Relaxed structures from a DFT study of interstitial N next to interstitial N in Si (Fd-3m)

They can include metastable forms and reference structures, such as a clean host or a free molecule. Learned potentials proposed many of the starting structures, and made any amorphous part.

A periodic cell (N2Si256), relaxed in HSE06:
258
Lattice="-10.8781 10.8781 10.8781 10.8781 -10.8781 10.8781 10.8781 10.8781 -10.8781" pbc="T T T"
Si 10.873 10.875 -10.863
Si 12.235 9.514 -6.814
Si 9.506 12.246 -6.81
Si 13.599 8.147 -5.468
Si 8.145 8.151 -5.459
Si 10.872 10.878 -5.463
Si 5.434 5.433 -5.429
Si 6.798 6.798 -4.081
Si 12.238 6.762 -4.135
Si 4.081 9.519 -4.079
Si 9.506 9.513 -4.117
Si 6.785 12.243 -4.104
Si 4.084 14.97 -4.078
Si 4.096 4.13 -3.993
Si 13.591 5.406 -2.768
Si 10.861 8.108 -2.806
Si 8.142 10.875 -2.761
Si 5.45 2.725 -2.682
Si 10.875 2.719 -2.72
Si 16.292 2.722 -2.694
Si 8.158 5.44 -2.719
Si 2.718 5.476 -2.664
Si 5.443 8.162 -2.717
Si 2.722 10.882 -2.72
Si 5.451 13.603 -2.721
Si 2.724 16.304 -2.695
Si 12.238 9.437 -1.488
Si 12.236 4.084 -1.366
Si 14.97 6.746 -1.434
Si 9.522 6.805 -1.371
Si 6.808 9.525 -1.366
Si 4.086 12.242 -1.365
Si 9.508 12.232 -1.427
Si 4.084 1.36 -1.336
Si 9.529 1.36 -1.348
Si 14.938 1.358 -1.346
Si 20.385 1.362 -1.331
Si 1.357 4.091 -1.331
Si 6.811 4.087 -1.34
Si 17.669 4.083 -1.347
Si 4.087 6.827 -1.328
Si 1.361 9.537 -1.345
Si 1.359 14.946 -1.348
Si 1.359 20.391 -1.336
Si 10.853 10.789 -0.176
Si 13.595 8.083 -0.118
Si 5.45 -0.008 0.011
Si 10.886 -0.004 0.003
Si 16.296 0 0.017
Si 2.722 2.724 0.015
Si 8.172 2.724 0.01
Si 13.587 2.727 0.003
Si 19.024 2.726 0.015
Si 16.306 5.448 -0.003
Si -0.007 5.451 0.015
Si 5.45 5.453 0.013
Si 10.883 5.454 -0.003
Si 2.72 8.18 0.017
Si 8.178 8.177 0.001
Si 5.448 10.883 -0.005
Si 2.723 13.589 0.003
Si -0.005 16.303 0.01
Si 2.727 19.025 0.011
Si 20.386 -1.366 1.364
Si 1.354 1.365 1.366
Si 6.809 1.361 1.362
Si 12.24 1.361 1.36
Si 17.662 1.363 1.367
Si 4.085 4.089 1.364
Si 9.531 4.091 1.361
Si 14.947 4.091 1.36
Si 1.356 6.813 1.367
Si 6.815 6.815 1.36
Si 12.25 6.819 1.35
Si 4.088 9.533 1.364
Si 9.551 9.544 1.353
Si 1.358 12.236 1.36
Si 6.814 12.233 1.359
Si 4.089 14.945 1.359
Si 1.359 17.666 1.362
Si 2.725 -0.006 2.713
Si 8.172 -0.004 2.712
Si 13.595 -0.001 2.719
Si 19.025 -0.001 2.717
Si -0.018 2.737 2.714
Si 5.449 2.726 2.714
Si 10.892 2.729 2.715
Si 16.304 2.73 2.72
Si 2.72 5.45 2.717
Si 8.175 5.456 2.719
Si 13.593 5.455 2.72
Si -0.011 8.171 2.72
Si 5.45 8.172 2.718
Si 10.903 8.192 2.726
Si 2.72 10.881 2.719
Si 8.178 10.891 2.729
Si -0.01 13.584 2.715
Si 5.45 13.588 2.719
Si 2.723 16.303 2.712
Si -0.007 19.027 2.714
Si 6.81 -1.367 4.064
Si 12.247 -1.367 4.075
Si 17.662 -1.365 4.069
Si 4.084 1.363 4.064
Si 9.539 1.36 4.062
Si 14.948 1.364 4.076
Si 1.352 4.091 4.068
Si 6.812 4.091 4.066
Si 12.243 4.089 4.084
Si -1.384 6.818 4.071
Si 4.084 6.813 4.069
Si 9.536 6.819 4.078
Si 1.355 9.527 4.076
Si 6.814 9.523 4.082
Si -1.37 12.233 4.084
Si 4.086 12.228 4.076
Si 1.359 14.936 4.062
Si 6.807 14.947 4.082
Si -1.372 17.664 4.066
Si 4.086 17.665 4.064
Si 9.442 12.236 4.197
Si 12.148 9.494 4.255
Si 8.166 -2.723 5.426
Si 13.599 -2.725 5.445
Si 5.45 -0.002 5.41
Si 10.896 0.002 5.424
Si 16.305 0 5.427
Si -2.734 2.733 5.42
Si 2.719 2.725 5.415
Si 8.186 2.728 5.407
Si 13.601 2.727 5.444
Si 10.884 5.449 5.445
Si -0.014 5.453 5.42
Si 5.446 5.452 5.419
Si -2.751 8.174 5.428
Si 2.719 8.17 5.427
Si 8.164 8.163 5.45
Si -0.008 10.874 5.444
Si 5.444 10.876 5.445
Si -2.73 13.591 5.445
Si 2.717 13.579 5.424
Si -0.009 16.289 5.407
Si 5.442 16.31 5.426
Si 10.864 -5.386 5.513
Si 13.591 8.149 5.506
Si -5.429 10.884 5.506
Si 8.105 13.611 5.513
Si 10.796 10.879 5.567
Si 6.835 1.359 6.743
Si 9.509 -6.79 6.834
Si 6.807 -4.088 6.78
Si 12.243 -4.046 6.847
Si 4.091 -1.372 6.758
Si 9.543 -1.362 6.773
Si 1.363 1.356 6.765
Si 12.241 1.363 6.798
Si -1.367 4.086 6.776
Si 4.084 4.091 6.761
Si 9.521 4.084 6.796
Si -4.084 6.803 6.802
Si 1.354 6.812 6.774
Si 6.799 6.799 6.797
Si 12.234 6.783 6.84
Si -6.8 9.519 6.843
Si -1.373 9.513 6.8
Si 4.078 9.516 6.799
Si -4.064 12.241 6.84
Si 1.356 12.234 6.798
Si 6.765 12.232 6.847
Si 4.082 14.933 6.773
Si -1.365 14.954 6.796
Si 9.467 9.501 6.885
Si 5.448 -2.729 8.123
Si 2.732 -0.013 8.103
Si 8.191 0.006 8.11
Si 0 2.719 8.114
Si 5.489 2.737 8.072
Si 2.722 5.455 8.117
Si 10.865 -8.146 8.199
Si 8.149 -5.43 8.177
Si 10.875 -2.695 8.184
Si 10.878 2.722 8.158
Si -2.716 5.435 8.155
Si 8.158 5.439 8.16
Si -0.006 8.146 8.157
Si 10.872 8.147 8.196
Si -5.433 8.152 8.181
Si 5.435 8.154 8.161
Si -8.163 10.882 8.192
Si -2.707 10.873 8.183
Si 2.716 10.875 8.159
Si 8.121 10.879 8.214
Si 6.851 -1.373 9.444
Si 4.16 1.359 9.39
Si 9.514 -4.072 9.531
Si 9.513 1.362 9.512
Si -4.049 4.064 9.529
Si 1.365 4.089 9.451
Si 6.792 4.075 9.507
Si -6.786 6.785 9.537
Si -1.345 6.768 9.529
Si 4.072 6.789 9.512
Si 9.51 6.786 9.538
Si -4.066 9.505 9.537
Si 1.355 9.511 9.513
Si 6.77 9.51 9.55
Si 2.809 2.744 10.702
Si 5.514 0.002 10.76
Si 8.15 -2.709 10.875
Si 10.87 0.01 10.882
Si -2.675 2.693 10.885
Si 8.143 2.715 10.875
Si -5.416 5.42 10.886
Si 0.026 5.394 10.885
Si 5.42 5.419 10.879
Si -2.701 8.135 10.886
Si 2.714 8.149 10.873
Si 8.145 8.147 10.891
Si 1.707 1.012 11.774
Si 4.02 -1.301 11.978
Si 9.486 -6.767 12.246
Si 6.723 -4.004 12.236
Si 9.506 -1.35 12.238
Si 6.778 1.347 12.228
Si 4.053 4.046 12.231
Si 9.506 4.066 12.239
Si -4.028 6.748 12.249
Si 1.364 6.783 12.237
Si 6.782 6.782 12.238
Si -6.782 9.501 12.243
Si -1.348 9.508 12.237
Si 4.065 9.509 12.242
Si -1.235 3.954 12.276
N 2.849 -0.13 12.469
N 1.229 1.49 13.367
Si 8.107 -5.388 13.586
Si 5.313 -2.594 13.559
Si 8.142 0.005 13.598
Si 5.405 2.694 13.604
Si -2.644 5.364 13.599
Si 2.706 5.419 13.607
Si 8.141 5.423 13.597
Si -5.408 8.127 13.589
Si 0.009 8.147 13.597
Si 5.425 8.147 13.596
Si 0.059 2.661 13.857
Si 2.371 0.348 14.061
Si 6.779 -6.775 14.949
Si 4.053 -4.034 14.95
Si 6.754 -1.333 14.95
Si 6.779 4.061 14.956
Si -1.35 6.79 14.96
Si 4.074 6.784 14.96
Si 4.103 1.449 15.133
Si 1.361 4.155 15.075
Si 5.423 -5.408 16.307
Si 2.718 2.801 16.445
Si 1.346 1.372 17.732

A periodic cell (N2Si256), relaxed in DD-r2SCAN (8.5% exact exchange):
258
Lattice="-10.8755 10.8755 10.8755 10.8755 -10.8755 10.8755 10.8755 10.8755 -10.8755" pbc="T T T"
Si 10.869 10.873 -10.86
Si 12.231 9.511 -6.812
Si 9.504 12.242 -6.808
Si 8.143 8.149 -5.457
Si 13.595 8.145 -5.466
Si 10.869 10.875 -5.461
Si 5.432 5.431 -5.427
Si 6.796 6.797 -4.079
Si 12.234 6.761 -4.133
Si 4.079 9.516 -4.077
Si 9.503 9.51 -4.115
Si 6.783 12.24 -4.103
Si 4.082 14.966 -4.076
Si 4.093 4.128 -3.992
Si 13.588 5.405 -2.767
Si 10.858 8.107 -2.804
Si 8.139 10.872 -2.76
Si 5.448 2.725 -2.681
Si 10.872 2.719 -2.718
Si 16.287 2.722 -2.693
Si 8.156 5.438 -2.717
Si 2.717 5.474 -2.663
Si 5.441 8.16 -2.715
Si 2.721 10.879 -2.718
Si 5.449 13.6 -2.72
Si 2.723 16.3 -2.693
Si 12.234 9.436 -1.486
Si 12.232 4.083 -1.365
Si 14.966 6.745 -1.433
Si 9.519 6.803 -1.369
Si 6.806 9.522 -1.365
Si 4.085 12.239 -1.364
Si 9.505 12.229 -1.426
Si 4.083 1.359 -1.334
Si 9.526 1.36 -1.347
Si 14.934 1.358 -1.344
Si 20.379 1.361 -1.33
Si 1.356 4.09 -1.33
Si 6.809 4.086 -1.339
Si 17.664 4.082 -1.345
Si 4.086 6.824 -1.327
Si 1.36 9.535 -1.344
Si 1.358 14.943 -1.347
Si 1.358 20.386 -1.335
Si 10.85 10.789 -0.174
Si 13.592 8.081 -0.117
Si 5.448 -0.008 0.012
Si 10.883 -0.004 0.004
Si 16.291 -0.001 0.018
Si 2.72 2.724 0.016
Si 8.17 2.724 0.011
Si 13.583 2.726 0.004
Si 19.019 2.726 0.016
Si -0.008 5.45 0.016
Si 16.301 5.447 -0.002
Si 5.448 5.451 0.014
Si 10.88 5.453 -0.002
Si 2.718 8.177 0.018
Si 8.176 8.175 0.002
Si 5.447 10.881 -0.004
Si 2.722 13.585 0.004
Si -0.006 16.299 0.011
Si 2.725 19.021 0.012
Si 20.38 -1.366 1.365
Si 1.353 1.365 1.367
Si 6.807 1.36 1.362
Si 12.236 1.361 1.361
Si 17.657 1.363 1.367
Si 4.083 4.089 1.365
Si 9.528 4.09 1.361
Si 14.943 4.09 1.36
Si 1.355 6.811 1.367
Si 6.813 6.814 1.361
Si 12.248 6.818 1.351
Si 4.086 9.53 1.364
Si 9.549 9.543 1.354
Si 1.357 12.233 1.361
Si 6.812 12.231 1.359
Si 4.087 14.941 1.36
Si 1.357 17.661 1.362
Si 2.723 -0.006 2.713
Si 8.17 -0.004 2.713
Si 13.591 -0.001 2.719
Si 19.02 -0.001 2.717
Si -0.019 2.736 2.714
Si 5.447 2.725 2.715
Si 10.888 2.728 2.715
Si 16.3 2.729 2.72
Si 2.719 5.449 2.718
Si 8.172 5.455 2.719
Si 13.589 5.454 2.721
Si -0.011 8.169 2.72
Si 5.448 8.17 2.718
Si 10.902 8.191 2.726
Si 2.719 10.878 2.719
Si 8.176 10.89 2.729
Si -0.01 13.58 2.715
Si 5.448 13.584 2.719
Si 2.721 16.299 2.712
Si -0.007 19.022 2.715
Si 6.808 -1.367 4.064
Si 12.244 -1.367 4.075
Si 17.657 -1.365 4.068
Si 4.082 1.362 4.064
Si 9.536 1.36 4.062
Si 14.944 1.363 4.076
Si 1.351 4.09 4.067
Si 6.81 4.09 4.066
Si 12.239 4.088 4.084
Si -1.384 6.816 4.071
Si 4.082 6.811 4.069
Si 9.534 6.817 4.077
Si 1.354 9.525 4.075
Si 6.812 9.521 4.082
Si -1.371 12.23 4.084
Si 4.084 12.225 4.075
Si 1.358 14.933 4.062
Si 6.805 14.943 4.082
Si -1.372 17.659 4.066
Si 4.084 17.66 4.064
Si 9.439 12.233 4.198
Si 12.147 9.492 4.253
Si 8.163 -2.723 5.425
Si 13.595 -2.724 5.444
Si 5.448 -0.002 5.41
Si 10.893 0.001 5.424
Si 16.301 0 5.426
Si -2.734 2.732 5.42
Si 2.718 2.724 5.414
Si 8.183 2.727 5.407
Si 13.597 2.726 5.443
Si 10.881 5.448 5.444
Si -0.014 5.451 5.419
Si 5.444 5.45 5.418
Si -2.75 8.172 5.428
Si 2.718 8.168 5.426
Si 8.162 8.161 5.449
Si -0.009 10.872 5.443
Si 5.442 10.874 5.445
Si -2.73 13.588 5.444
Si 2.716 13.576 5.424
Si -0.01 16.286 5.407
Si 5.44 16.305 5.425
Si 10.861 -5.385 5.513
Si 13.588 8.146 5.506
Si -5.429 10.881 5.506
Si 8.103 13.608 5.513
Si 10.795 10.876 5.566
Si 6.832 1.359 6.743
Si 9.505 -6.788 6.833
Si 6.805 -4.088 6.78
Si 12.239 -4.045 6.847
Si 4.09 -1.372 6.757
Si 9.539 -1.362 6.772
Si 1.362 1.356 6.764
Si 12.237 1.363 6.798
Si -1.367 4.085 6.775
Si 4.083 4.09 6.76
Si 9.518 4.083 6.795
Si -4.083 6.801 6.801
Si 1.353 6.81 6.773
Si 6.796 6.797 6.797
Si 12.23 6.781 6.839
Si -6.799 9.516 6.842
Si -1.373 9.511 6.799
Si 4.077 9.514 6.798
Si -4.063 12.238 6.839
Si 1.355 12.231 6.798
Si 6.763 12.229 6.847
Si 4.08 14.929 6.773
Si -1.365 14.95 6.795
Si 9.465 9.499 6.883
Si 5.446 -2.728 8.122
Si 2.73 -0.013 8.102
Si 8.189 0.005 8.109
Si -0.001 2.718 8.113
Si 5.486 2.735 8.072
Si 2.721 5.454 8.116
Si 10.861 -8.144 8.198
Si 8.146 -5.428 8.176
Si 10.872 -2.694 8.183
Si 10.875 2.721 8.157
Si -2.716 5.434 8.153
Si 8.155 5.438 8.158
Si -5.432 8.15 8.18
Si -0.006 8.144 8.156
Si 10.869 8.145 8.195
Si 5.433 8.152 8.16
Si -8.161 10.879 8.191
Si -2.707 10.87 8.182
Si 2.714 10.872 8.158
Si 8.119 10.876 8.212
Si 6.849 -1.373 9.443
Si 4.157 1.359 9.389
Si 1.364 4.088 9.449
Si 9.511 -4.07 9.53
Si 9.51 1.361 9.511
Si -4.049 4.063 9.527
Si 6.79 4.074 9.506
Si -6.785 6.783 9.535
Si -1.345 6.767 9.527
Si 4.07 6.787 9.511
Si 9.507 6.784 9.537
Si -4.066 9.503 9.535
Si 1.355 9.508 9.512
Si 6.769 9.507 9.548
Si 2.804 2.743 10.702
Si 5.512 0.002 10.758
Si 8.147 -2.708 10.874
Si 10.867 0.01 10.88
Si -2.676 2.692 10.882
Si 8.14 2.713 10.874
Si -5.416 5.418 10.884
Si 0.025 5.393 10.882
Si 5.418 5.417 10.878
Si -2.701 8.133 10.884
Si 2.712 8.146 10.872
Si 8.142 8.145 10.889
Si 1.704 1.013 11.774
Si 4.017 -1.3 11.977
Si 9.483 -6.766 12.243
Si 6.72 -4.002 12.234
Si 9.503 -1.349 12.236
Si 6.775 1.345 12.226
Si 4.05 4.044 12.23
Si 9.503 4.065 12.237
Si -4.028 6.746 12.247
Si 1.362 6.781 12.235
Si 6.779 6.78 12.236
Si -6.781 9.498 12.241
Si -1.348 9.506 12.235
Si 4.063 9.507 12.24
Si -1.234 3.952 12.273
N 2.848 -0.129 12.465
N 1.228 1.489 13.366
Si 8.104 -5.386 13.584
Si 5.31 -2.592 13.558
Si 8.139 0.004 13.596
Si 5.402 2.692 13.601
Si -2.644 5.362 13.596
Si 2.704 5.417 13.605
Si 8.138 5.421 13.594
Si -5.407 8.125 13.587
Si 0.009 8.145 13.595
Si 5.423 8.145 13.594
Si 0.058 2.66 13.854
Si 2.371 0.347 14.057
Si 6.777 -6.774 14.947
Si 4.051 -4.034 14.948
Si 6.752 -1.333 14.948
Si 6.776 4.06 14.953
Si -1.35 6.788 14.957
Si 4.072 6.781 14.957
Si 4.102 1.447 15.129
Si 1.36 4.154 15.073
Si 5.422 -5.408 16.304
Si 2.717 2.799 16.441
Si 1.345 1.372 17.729

A periodic cell (N2Si256), relaxed in r2SCAN:
258
Lattice="-10.8885 10.8885 10.8885 10.8885 -10.8885 10.8885 10.8885 10.8885 -10.8885" pbc="T T T"
Si 10.882 10.886 -10.873
Si 12.246 9.522 -6.82
Si 9.515 12.257 -6.816
Si 8.152 8.158 -5.463
Si 13.611 8.155 -5.472
Si 10.881 10.888 -5.468
Si 5.439 5.438 -5.433
Si 6.804 6.805 -4.084
Si 12.249 6.769 -4.138
Si 4.084 9.528 -4.082
Si 9.514 9.521 -4.12
Si 6.791 12.254 -4.108
Si 4.087 14.984 -4.081
Si 4.098 4.133 -3.997
Si 13.604 5.411 -2.77
Si 10.871 8.117 -2.807
Si 8.149 10.885 -2.763
Si 5.455 2.728 -2.684
Si 10.885 2.722 -2.722
Si 16.307 2.725 -2.696
Si 8.165 5.445 -2.72
Si 2.72 5.481 -2.666
Si 5.448 8.17 -2.718
Si 2.724 10.892 -2.721
Si 5.455 13.616 -2.723
Si 2.726 16.319 -2.696
Si 12.249 9.448 -1.488
Si 12.247 4.088 -1.366
Si 9.531 6.811 -1.371
Si 14.984 6.752 -1.435
Si 6.814 9.534 -1.366
Si 9.516 12.244 -1.428
Si 4.09 12.253 -1.365
Si 4.088 1.361 -1.336
Si 9.538 1.361 -1.348
Si 14.952 1.36 -1.346
Si 20.403 1.363 -1.332
Si 1.358 4.095 -1.332
Si 6.817 4.091 -1.34
Si 17.685 4.087 -1.347
Si 4.091 6.833 -1.329
Si 1.361 9.546 -1.346
Si 1.36 14.96 -1.348
Si 1.36 20.41 -1.336
Si 10.862 10.801 -0.175
Si 13.608 8.091 -0.118
Si 5.455 -0.008 0.012
Si 10.896 -0.004 0.004
Si 16.311 -0.001 0.018
Si 2.724 2.727 0.016
Si 8.179 2.727 0.011
Si 13.599 2.729 0.004
Si 19.041 2.729 0.016
Si -0.008 5.456 0.016
Si 5.455 5.458 0.014
Si 10.893 5.46 -0.002
Si 16.32 5.453 -0.002
Si 2.722 8.187 0.018
Si 8.186 8.185 0.002
Si 5.453 10.894 -0.004
Si 2.725 13.602 0.004
Si -0.006 16.318 0.011
Si 2.728 19.043 0.012
Si 20.404 -1.368 1.367
Si 1.354 1.367 1.368
Si 6.815 1.362 1.364
Si 12.251 1.362 1.363
Si 17.678 1.364 1.369
Si 4.088 4.094 1.367
Si 9.54 4.095 1.363
Si 14.961 4.095 1.362
Si 1.356 6.82 1.369
Si 6.822 6.822 1.363
Si 12.263 6.826 1.352
Si 4.091 9.541 1.366
Si 9.561 9.555 1.356
Si 1.359 12.247 1.363
Si 6.82 12.245 1.361
Si 4.092 14.959 1.361
Si 1.359 17.682 1.364
Si 2.727 -0.006 2.716
Si 8.18 -0.004 2.716
Si 13.607 -0.001 2.722
Si 19.042 -0.001 2.721
Si -0.019 2.74 2.717
Si 5.453 2.728 2.718
Si 10.901 2.731 2.719
Si 16.319 2.732 2.723
Si 2.722 5.455 2.721
Si 8.182 5.462 2.722
Si 13.605 5.461 2.724
Si -0.011 8.179 2.723
Si 5.455 8.18 2.722
Si 10.915 8.201 2.729
Si 2.722 10.891 2.722
Si 8.186 10.903 2.732
Si -0.01 13.597 2.719
Si 5.455 13.601 2.723
Si 2.725 16.318 2.716
Si -0.007 19.044 2.718
Si 6.816 -1.368 4.069
Si 12.258 -1.368 4.08
Si 17.678 -1.366 4.073
Si 4.087 1.364 4.069
Si 9.547 1.362 4.067
Si 14.962 1.365 4.08
Si 1.352 4.095 4.072
Si 6.818 4.095 4.071
Si 12.254 4.093 4.088
Si -1.386 6.825 4.076
Si 4.087 6.819 4.073
Si 9.545 6.826 4.082
Si 1.356 9.536 4.08
Si 6.82 9.533 4.086
Si -1.372 12.244 4.088
Si 4.089 12.239 4.08
Si 1.359 14.951 4.067
Si 6.813 14.961 4.086
Si -1.374 17.68 4.071
Si 4.089 17.682 4.069
Si 9.45 12.248 4.203
Si 12.161 9.502 4.259
Si 8.173 -2.726 5.432
Si 5.455 -0.002 5.416
Si 10.906 0.001 5.43
Si 16.32 0 5.433
Si -2.737 2.735 5.426
Si 2.721 2.728 5.421
Si 8.192 2.731 5.414
Si 13.613 2.73 5.45
Si -0.014 5.458 5.426
Si 5.451 5.457 5.425
Si -2.753 8.181 5.435
Si 2.721 8.178 5.433
Si -0.009 10.885 5.45
Si 2.72 13.592 5.43
Si -0.01 16.305 5.414
Si 5.447 16.325 5.432
Si 10.874 -5.391 5.52
Si 13.611 -2.727 5.451
Si 10.894 5.454 5.451
Si 8.171 8.171 5.455
Si 13.604 8.156 5.513
Si -5.435 10.894 5.513
Si 5.448 10.887 5.451
Si -2.733 13.604 5.451
Si 8.112 13.624 5.52
Si 10.808 10.889 5.573
Si 9.517 -6.796 6.842
Si 6.813 -4.092 6.788
Si 4.095 -1.374 6.765
Si 9.551 -1.364 6.78
Si 1.363 1.358 6.772
Si 6.841 1.361 6.751
Si 12.252 1.364 6.806
Si -1.369 4.09 6.783
Si 4.088 4.095 6.769
Si 9.53 4.088 6.803
Si -4.088 6.809 6.81
Si 1.355 6.819 6.781
Si 6.805 6.805 6.805
Si 12.245 6.789 6.848
Si -1.375 9.522 6.807
Si 4.082 9.525 6.806
Si 1.357 12.246 6.806
Si -4.068 12.253 6.848
Si 4.085 14.947 6.781
Si -1.367 14.968 6.803
Si 12.254 -4.05 6.855
Si -6.807 9.528 6.851
Si 9.477 9.511 6.891
Si 6.771 12.244 6.855
Si 5.452 -2.731 8.132
Si 2.734 -0.013 8.111
Si 8.198 0.005 8.118
Si -0.001 2.722 8.122
Si 5.493 2.739 8.082
Si 2.724 5.46 8.125
Si 10.874 -8.154 8.208
Si 8.156 -5.435 8.186
Si 10.885 -2.697 8.193
Si 10.888 2.724 8.167
Si -2.719 5.44 8.163
Si 8.165 5.444 8.168
Si -5.439 8.16 8.19
Si -0.006 8.154 8.166
Si 5.44 8.162 8.17
Si 10.882 8.154 8.204
Si -8.171 10.892 8.201
Si -2.71 10.883 8.192
Si 2.718 10.885 8.167
Si 8.129 10.889 8.222
Si 4.162 1.36 9.4
Si 9.522 -4.075 9.542
Si 6.857 -1.375 9.454
Si 9.521 1.363 9.522
Si -4.054 4.068 9.538
Si 1.365 4.093 9.46
Si 6.798 4.079 9.518
Si -6.793 6.791 9.547
Si -1.347 6.775 9.538
Si 4.075 6.795 9.522
Si 9.519 6.792 9.548
Si -4.07 9.514 9.547
Si 1.356 9.52 9.523
Si 6.777 9.519 9.559
Si 2.808 2.747 10.714
Si 5.519 0.001 10.771
Si 8.156 -2.711 10.887
Si 10.88 0.01 10.893
Si -2.679 2.696 10.895
Si 8.149 2.717 10.887
Si -5.422 5.425 10.897
Si 0.025 5.4 10.895
Si 5.424 5.424 10.891
Si -2.704 8.143 10.897
Si 2.716 8.156 10.885
Si 8.151 8.155 10.902
Si 1.706 1.015 11.786
Si 4.024 -1.303 11.991
Si 6.728 -4.007 12.249
Si 6.783 1.347 12.241
Si 4.054 4.049 12.244
Si 1.364 6.789 12.249
Si -1.35 9.517 12.25
Si 9.495 -6.774 12.258
Si 9.515 -1.351 12.25
Si -1.236 3.957 12.287
Si 9.515 4.07 12.251
Si -4.033 6.754 12.261
Si 6.787 6.788 12.251
Si -6.789 9.51 12.256
Si 4.068 9.518 12.254
N 2.851 -0.13 12.48
N 1.229 1.492 13.382
Si 8.114 -5.393 13.6
Si 5.317 -2.596 13.574
Si 8.149 0.004 13.612
Si 5.409 2.695 13.617
Si -2.647 5.368 13.613
Si 2.707 5.423 13.621
Si 8.148 5.427 13.61
Si -5.414 8.135 13.603
Si 0.009 8.155 13.611
Si 5.43 8.155 13.61
Si 0.057 2.664 13.871
Si 2.374 0.347 14.076
Si 6.785 -6.782 14.965
Si 4.056 -4.039 14.966
Si 6.76 -1.335 14.966
Si 6.784 4.064 14.971
Si -1.351 6.796 14.975
Si 4.077 6.789 14.975
Si 4.107 1.448 15.148
Si 1.361 4.159 15.091
Si 5.428 -5.414 16.323
Si 2.72 2.802 16.461
Si 1.347 1.374 17.751
